Relaxed crystal structures

Hf4Al12H (Cmmm), no spin, relaxed in r2SCAN:
{"group": "Cmmm", "cell": {"a": 5.637, "b": 17.132, "c": 5.635}, "sites": [["Hf", "4i", 0, 0.1207, 0], ["Hf", "4j", 0, 0.3784, 0.5], ["Al", "4i", 0, 0.3755, 0], ["Al", "4j", 0, 0.1244, 0.5], ["Al", "8o", 0.2561, 0, 0.2565], ["Al", "8m", 0.25, 0.25, 0.2503], ["H", "2a", 0, 0, 0]]}

Hf2Al5 (Cmcm), relaxed in r2SCAN:
{"group": "Cmcm", "cell": {"a": 4.043, "b": 29.52, "c": 4.015}, "sites": [["Hf", "4c", 0, 0.0405, 0.25], ["Hf", "4c", 0, 0.1745, 0.25], ["Al", "4c", 0, 0.4663, 0.25], ["Al", "4c", 0, 0.607, 0.25], ["Al", "4c", 0, 0.8929, 0.25], ["Al", "4c", 0, 0.3207, 0.25], ["Al", "4c", 0, 0.7503, 0.25]]}

Sc4Al8H (Amm2), relaxed in r2SCAN:
{"group": "Amm2", "cell": {"a": 8.742, "b": 5.387, "c": 9.246}, "sites": [["Sc", "4c", 0.1849, 0, 0], ["Sc", "4c", 0.316, 0, 0.3353], ["Al", "2a", 0, 0, 0.4969], ["Al", "2b", 0.5, 0, 0.8392], ["Al", "4c", 0.2508, 0, 0.6669], ["Al", "4d", 0, 0.2377, 0.2492], ["Al", "4e", 0.5, 0.2438, 0.0829], ["H", "2a", 0, 0, 0.8873]]}

Sc3Mg2Hf2Al13 (P4/mmm), relaxed in r2SCAN:
{"group": "P4/mmm", "cell": {"a": 4.104, "c": 20.819}, "sites": [["Mg", "2f", 0, 0.5, 0], ["Sc", "2g", 0, 0, 0.1123], ["Al", "2h", 0.5, 0.5, 0.1096], ["Al", "4i", 0, 0.5, 0.207], ["Hf", "2g", 0, 0, 0.3049], ["Al", "2h", 0.5, 0.5, 0.3051], ["Al", "4i", 0, 0.5, 0.4025], ["Sc", "1b", 0, 0, 0.5], ["Al", "1d", 0.5, 0.5, 0.5]]}

ScAl3 (I4/mmm), no spin, relaxed in r2SCAN:
{"group": "I4/mmm", "cell": {"a": 4.004, "c": 8.766}, "sites": [["Sc", "2a", 0, 0, 0], ["Al", "2b", 0, 0, 0.5], ["Al", "4d", 0, 0.5, 0.25]]}

Sc3Mg2Hf2Al13 (P4mm), relaxed in r2SCAN:
{"group": "P4mm", "cell": {"a": 4.102, "c": 20.78}, "sites": [["Mg", "2c", 0.5, 0, 0], ["Hf", "1a", 0, 0, 0.111], ["Al", "1b", 0.5, 0.5, 0.106], ["Al", "2c", 0.5, 0, 0.2054], ["Sc", "1a", 0, 0, 0.303], ["Al", "1b", 0.5, 0.5, 0.3037], ["Al", "2c", 0.5, 0, 0.4015], ["Sc", "1a", 0, 0, 0.5002], ["Al", "1b", 0.5, 0.5, 0.4996], ["Al", "2c", 0.5, 0, 0.5974], ["Hf", "1a", 0, 0, 0.6954], ["Al", "1b", 0.5, 0.5, 0.6954], ["Al", "2c", 0.5, 0, 0.7936], ["Sc", "1a", 0, 0, 0.8883], ["Al", "1b", 0.5, 0.5, 0.8912]]}

Sc2Mg2Hf3Al13 (P4mm), relaxed in r2SCAN:
{"group": "P4mm", "cell": {"a": 4.1, "c": 20.725}, "sites": [["Mg", "2c", 0.5, 0, 0], ["Hf", "1a", 0, 0, 0.1114], ["Al", "1b", 0.5, 0.5, 0.1056], ["Al", "2c", 0.5, 0, 0.2051], ["Hf", "1a", 0, 0, 0.3024], ["Al", "1b", 0.5, 0.5, 0.3032], ["Al", "2c", 0.5, 0, 0.4005], ["Sc", "1a", 0, 0, 0.4985], ["Al", "1b", 0.5, 0.5, 0.4985], ["Al", "2c", 0.5, 0, 0.5967], ["Hf", "1a", 0, 0, 0.6948], ["Al", "1b", 0.5, 0.5, 0.6946], ["Al", "2c", 0.5, 0, 0.7931], ["Sc", "1a", 0, 0, 0.8882], ["Al", "1b", 0.5, 0.5, 0.8912]]}

Hf2Ti5Al13 (Pmmm), relaxed in r2SCAN:
{"group": "Pmmm", "cell": {"a": 3.944, "b": 4.054, "c": 20.373}, "sites": [["Ti", "1b", 0.5, 0, 0], ["Al", "1e", 0, 0.5, 0], ["Ti", "2q", 0, 0, 0.1043], ["Al", "2t", 0.5, 0.5, 0.0953], ["Al", "2s", 0.5, 0, 0.1953], ["Al", "2r", 0, 0.5, 0.1963], ["Hf", "2q", 0, 0, 0.2935], ["Al", "2t", 0.5, 0.5, 0.3045], ["Ti", "2s", 0.5, 0, 0.4082], ["Al", "2r", 0, 0.5, 0.3986], ["Al", "1c", 0, 0, 0.5], ["Al", "1h", 0.5, 0.5, 0.5]]}

Hf2Ti5Al13 (Pmmm), relaxed in r2SCAN:
{"group": "Pmmm", "cell": {"a": 3.999, "b": 3.992, "c": 20.406}, "sites": [["Ti", "1b", 0.5, 0, 0], ["Al", "1e", 0, 0.5, 0], ["Ti", "2q", 0, 0, 0.1045], ["Al", "2t", 0.5, 0.5, 0.0953], ["Al", "2s", 0.5, 0, 0.1964], ["Al", "2r", 0, 0.5, 0.197], ["Ti", "2q", 0, 0, 0.2883], ["Al", "2t", 0.5, 0.5, 0.2981], ["Hf", "2r", 0, 0.5, 0.4034], ["Al", "2s", 0.5, 0, 0.3921], ["Al", "1c", 0, 0, 0.5], ["Al", "1h", 0.5, 0.5, 0.5]]}

Hf2Ti5Al13 (Pmm2), relaxed in r2SCAN:
{"group": "Pmm2", "cell": {"a": 3.997, "b": 3.994, "c": 20.405}, "sites": [["Ti", "1c", 0.5, 0, 0], ["Al", "1b", 0, 0.5, -0.0001], ["Ti", "1a", 0, 0, 0.1045], ["Al", "1d", 0.5, 0.5, 0.0952], ["Al", "1c", 0.5, 0, 0.1955], ["Al", "1b", 0, 0.5, 0.1959], ["Hf", "1a", 0, 0, 0.2931], ["Al", "1d", 0.5, 0.5, 0.3043], ["Hf", "1b", 0, 0.5, 0.4122], ["Al", "1c", 0.5, 0, 0.4012], ["Al", "1a", 0, 0, 0.51], ["Al", "1d", 0.5, 0.5, 0.5096], ["Ti", "1b", 0, 0.5, 0.6006], ["Al", "1c", 0.5, 0, 0.6106], ["Ti", "1a", 0, 0, 0.7115], ["Al", "1d", 0.5, 0.5, 0.7015], ["Al", "1c", 0.5, 0, 0.8036], ["Al", "1b", 0, 0.5, 0.8029], ["Ti", "1a", 0, 0, 0.8955], ["Al", "1d", 0.5, 0.5, 0.9046]]}
